Relaxed surfaces of WGaN3 (Cc)

Miller indices refer to the conventional cell with roughly a = 9.9 Å, b = 6.0 Å, c = 5.3 Å, beta = 90.5°. A slab's termination, or an adsorbate's site, needn't be the most stable one. Unless it was free, the lattice is the bulk crystal's, which may come from another functional.

A (111) slab (6 Ga, 18 N and 6 W atoms), relaxed in r2SCAN with the first 10 atoms held:
30
Lattice="5.861 0 0 -2.6765 7.5067 0 0 0 25.091" pbc="T T F"
N 0.841 1.473 11.136
Ga 5.062 0.358 11.26
N 3.672 1.37 11.965
Ga 1.482 4.894 12.085
N 2.765 6.3 12.29
N -0.234 5.536 12.4
W 2.073 1.67 12.605
N 1.95 3.431 13.222
W -1.569 6.136 13.356
N 1.6 0.394 13.955
N 0.474 5.574 7.624
N 3.213 5.128 7.814
Ga -0.98 4.556 7.93
N 2.194 1.947 8.488
N -0.643 2.826 8.627
Ga 3.92 1.489 8.744
W 1.82 5.655 8.778
N 1.943 7.454 9.459
W 0.975 2.59 9.592
N 1.527 4.303 10.184
N 4.005 5.07 14.911
Ga 2.419 3.912 15.013
N 0.982 4.779 15.782
Ga 1.544 0.837 15.895
N 2.858 2.296 15.941
N -0.219 1.342 16.386
W -0.597 5.196 16.403
N -0.531 6.932 16.981
W 4.236 2.058 17.152
N -1.177 3.751 17.578

A (010) slab (8 Ga, 24 N and 8 W atoms), relaxed in r2SCAN:
40
Lattice="5.4451 0 0 -0.0895 10.0277 0 0 0 25.373" pbc="T T F"
W 4.113 8.159 7.374
N 3.811 9.921 7.369
N 0.639 2.399 7.475
N 0.381 7.884 7.578
Ga 4.519 1.546 7.808
N 1.428 5.037 8.413
W 1.548 3.304 8.744
Ga 1.445 6.86 8.802
N 3.409 2.681 8.898
N 3.334 7.386 8.864
N 0.667 2.885 10.434
Ga 4.202 6.772 10.477
N 0.609 7.242 10.483
W 4.242 3.242 10.557
N 3.899 4.954 10.725
N 1.192 9.982 11.492
Ga 1.556 1.774 11.829
W 1.45 8.272 11.79
N 3.402 2.268 11.918
N 3.318 7.845 11.905
Ga 4.278 1.774 13.544
N 0.679 2.268 13.455
N 0.596 7.845 13.468
W 4.172 8.272 13.583
N 3.914 9.982 13.881
N 1.177 4.954 14.648
W 1.52 3.242 14.816
N 3.39 2.885 14.939
Ga 1.479 6.772 14.896
N 3.332 7.242 14.89
N 0.687 2.681 16.475
N 0.612 7.386 16.509
W 4.27 3.304 16.629
Ga 4.168 6.86 16.571
N 4.151 5.037 16.96
Ga 1.797 1.546 17.565
N 3.103 7.884 17.795
N 3.361 2.399 17.898
W 1.39 8.159 17.999
N 1.089 9.921 18.004

A (021) slab (8 Ga, 24 N and 8 W atoms), relaxed in r2SCAN with the first 16 atoms held:
40
Lattice="7.9695 0 0 -1.7214 7.8438 0 0 0 25.3343" pbc="T T F"
N 6.672 1.115 11.29
W -0.285 2.501 11.62
Ga 3.769 7.58 11.685
Ga 6.263 5.562 11.85
W 2.255 0.447 11.889
N -0.285 6.75 12.003
N 3.955 0.325 12.658
N 1.212 1.861 12.653
N 6.763 3.819 12.663
N 4.662 6.203 12.672
N 2.982 4.117 13.941
Ga 1.8 2.737 14.336
W 3.995 5.502 14.271
Ga 4.295 0.719 14.501
W 6.535 3.448 14.54
N 5.716 1.908 14.654
N 3.415 6.761 8.021
N 0.678 6.013 8.52
N 3.372 3.869 8.86
W 1.893 7.158 9.066
W 4.079 5.457 9.238
Ga -0.386 4.807 9.364
Ga 2.197 2.671 9.552
N 5.887 5.292 9.915
N 2.673 0.892 9.982
N 0.437 3.232 9.982
N 2.845 6.266 10.469
N 2.669 1.339 15.246
N 0.252 3.362 15.299
N 5.496 4.862 15.304
N 3.072 6.806 15.268
N -0.558 6.906 16.545
W 2.079 0.579 16.916
Ga 5.862 6.118 16.861
Ga 0.99 3.398 17.103
W 2.792 6.427 17.203
N 1.833 4.938 17.396
N 1.063 1.763 17.831
N 3.614 0.058 17.869
N 4.444 6.193 17.934

A (100) slab (12 Ga, 36 N and 12 W atoms), relaxed in r2SCAN with the first 28 atoms held:
60
Lattice="6.0698 0 0 0 10.8903 0 0 0 29.7816" pbc="T T F"
Ga 2.182 1.137 12.384
Ga 3.888 3.86 12.384
Ga 2.182 6.582 12.384
Ga 3.888 9.305 12.384
N 3.801 2.021 12.896
N 2.268 4.743 12.896
N 3.801 7.466 12.896
N 2.268 10.188 12.896
N 0.753 2.041 13.427
N 5.316 4.763 13.427
N 0.753 7.486 13.427
N 5.316 10.208 13.427
W 5.157 1.177 13.868
W 0.913 3.899 13.868
W 5.157 6.622 13.868
W 0.913 9.344 13.868
N 4.903 1.415 15.58
N 1.167 4.137 15.58
N 4.903 6.86 15.58
N 1.167 9.583 15.58
Ga 5.217 1.182 17.398
Ga 0.853 3.904 17.398
Ga 5.217 6.627 17.398
Ga 0.853 9.35 17.398
N 0.766 2.065 17.91
N 5.303 4.788 17.91
N 0.766 7.511 17.91
N 5.303 10.233 17.91
N 1.202 7.588 7.649
N 4.66 5.171 7.677
Ga 5.635 6.78 7.829
Ga 1.177 9.441 7.99
N 2.629 10.553 8.243
N 3.521 5.36 8.437
N 5.912 10.649 8.363
N 2.972 2.42 8.514
N 4.26 7.947 8.486
N 6.049 2.546 8.595
W 1.435 1.402 8.928
W 4.438 3.485 8.912
W 2.636 6.947 8.859
W 4.287 9.848 8.9
N 2.052 6.776 10.503
N 4.445 3.896 10.624
N 4.221 9.831 10.639
N 1.532 1.249 10.653
N 2.306 4.803 18.322
N 2.307 10.249 18.321
N 3.809 2.078 18.511
N 3.809 7.524 18.505
W 2.137 1.191 18.843
W 2.138 6.635 18.843
W 3.937 3.964 18.87
W 3.938 9.408 18.869
N 1.862 1.193 20.591
N 3.977 4.42 20.57
N 1.865 6.641 20.59
N 3.977 9.858 20.572
Ga 3.161 0.281 21.7
Ga 3.152 5.721 21.714
